Relaxed structures: I41/amd MoB(001) on I4/mmm PbF4(001)

2 cells of MoB(001) on 1 of PbF4(001), with [110] along [100]; the film is strained by −2.8% and −2.8% in the plane and +2.7% along its normal. The learned potential PET-MAD placed the film on the substrate, for up to three pairs of terminations. DFT then relaxed up to 6 Å on each side of the interface, with the rest of the substrate held and the rest of the film rigid, and the same atoms of each slab alone.

The interface (12 B, 20 F, 12 Mo and 5 Pb atoms), relaxed in r2SCAN+rVV10:
49
Lattice="4.2807 0 0 0 4.2807 0 0 0 46.08" pbc="T T F"
F 4.27 0.003 6.54
Pb 4.277 0.001 8.496
F 4.274 2.141 8.455
F 2.136 4.276 8.454
F 0.001 0.005 10.466
F 2.142 2.143 10.518
F 2.14 0 12.49
F 0 2.14 12.49
Pb 2.14 2.14 12.49
F 0 0 14.355
F 2.14 2.14 14.472
Pb 0 0 16.336
F 2.14 0 16.336
F 0 2.14 16.336
F 2.14 2.14 18.2
F 0 0 18.317
F 2.14 0 20.181
F 0 2.14 20.181
Pb 2.14 2.14 20.181
F 4.24 4.205 22.008
F 2.207 2.187 22.214
Pb 3.576 3.491 23.837
F 3.594 1.345 24.531
F 1.433 3.522 24.541
F 3.568 3.396 26.568
B 3.561 3.362 27.935
B 1.42 1.219 28.253
Mo 3.561 1.221 28.743
Mo 1.42 3.359 28.742
Mo 1.419 1.217 30.546
Mo 3.56 3.356 30.516
B 3.56 1.216 31.275
B 1.419 3.357 31.275
B 0.35 0.146 32.307
B 2.489 2.285 32.308
Mo 2.49 0.144 33.035
Mo 0.348 2.286 33.035
Mo 0.349 0.144 34.862
Mo 2.489 2.284 34.862
B 2.489 0.143 35.595
B 0.348 2.284 35.595
B 3.56 1.214 36.645
B 1.42 3.354 36.645
Mo 1.421 1.215 37.335
Mo 3.561 3.355 37.335
Mo 3.562 1.22 39.276
Mo 1.421 3.36 39.276
B 1.421 1.22 39.611
B 3.562 3.361 39.611

The slab of I4/mmm PbF4(001) alone (20 F and 5 Pb atoms), relaxed in r2SCAN+rVV10:
25
Lattice="4.2807 0 0 0 4.2807 0 0 0 33.6" pbc="T T F"
F 4.27 0.003 7.004
F 4.274 2.141 8.919
F 2.136 4.276 8.919
Pb 4.277 0.001 8.96
F 0.001 0.005 10.93
F 2.142 2.143 10.982
F 2.14 0 12.955
F 0 2.14 12.955
Pb 2.14 2.14 12.955
F 0 0 14.819
F 2.14 2.14 14.936
Pb 0 0 16.8
F 2.14 0 16.8
F 0 2.14 16.8
F 2.14 2.14 18.664
F 0 0 18.781
F 2.14 0 20.646
F 0 2.14 20.646
Pb 2.14 2.14 20.646
F 0.002 0.007 22.614
F 2.141 2.143 22.619
Pb 0.002 0.009 24.586
F 2.142 0.004 24.622
F 0.003 2.15 24.623
F 0 0.013 26.541

The strained slab of I41/amd MoB(001) alone (12 B and 12 Mo atoms), relaxed in r2SCAN+rVV10:
24
Lattice="4.2807 0 0 0 4.2807 0 0 0 25.6" pbc="T T F"
B 1.39 1.062 7.098
B 3.53 3.203 7.094
Mo 3.53 1.062 7.538
Mo 1.39 3.203 7.538
Mo 1.39 1.062 9.412
Mo 3.53 3.203 9.411
B 3.53 1.062 10.13
B 1.39 3.203 10.13
B 2.46 2.132 11.159
B 0.319 4.272 11.159
Mo 0.319 2.132 11.902
Mo 2.46 4.272 11.902
Mo 2.46 2.132 13.709
Mo 0.32 4.272 13.709
B 0.319 2.131 14.443
B 2.459 4.272 14.443
B 3.53 1.062 15.492
B 1.39 3.202 15.492
Mo 1.392 1.062 16.182
Mo 3.532 3.203 16.182
Mo 3.532 1.067 18.123
Mo 1.392 3.208 18.123
B 1.392 1.068 18.459
B 3.532 3.209 18.459
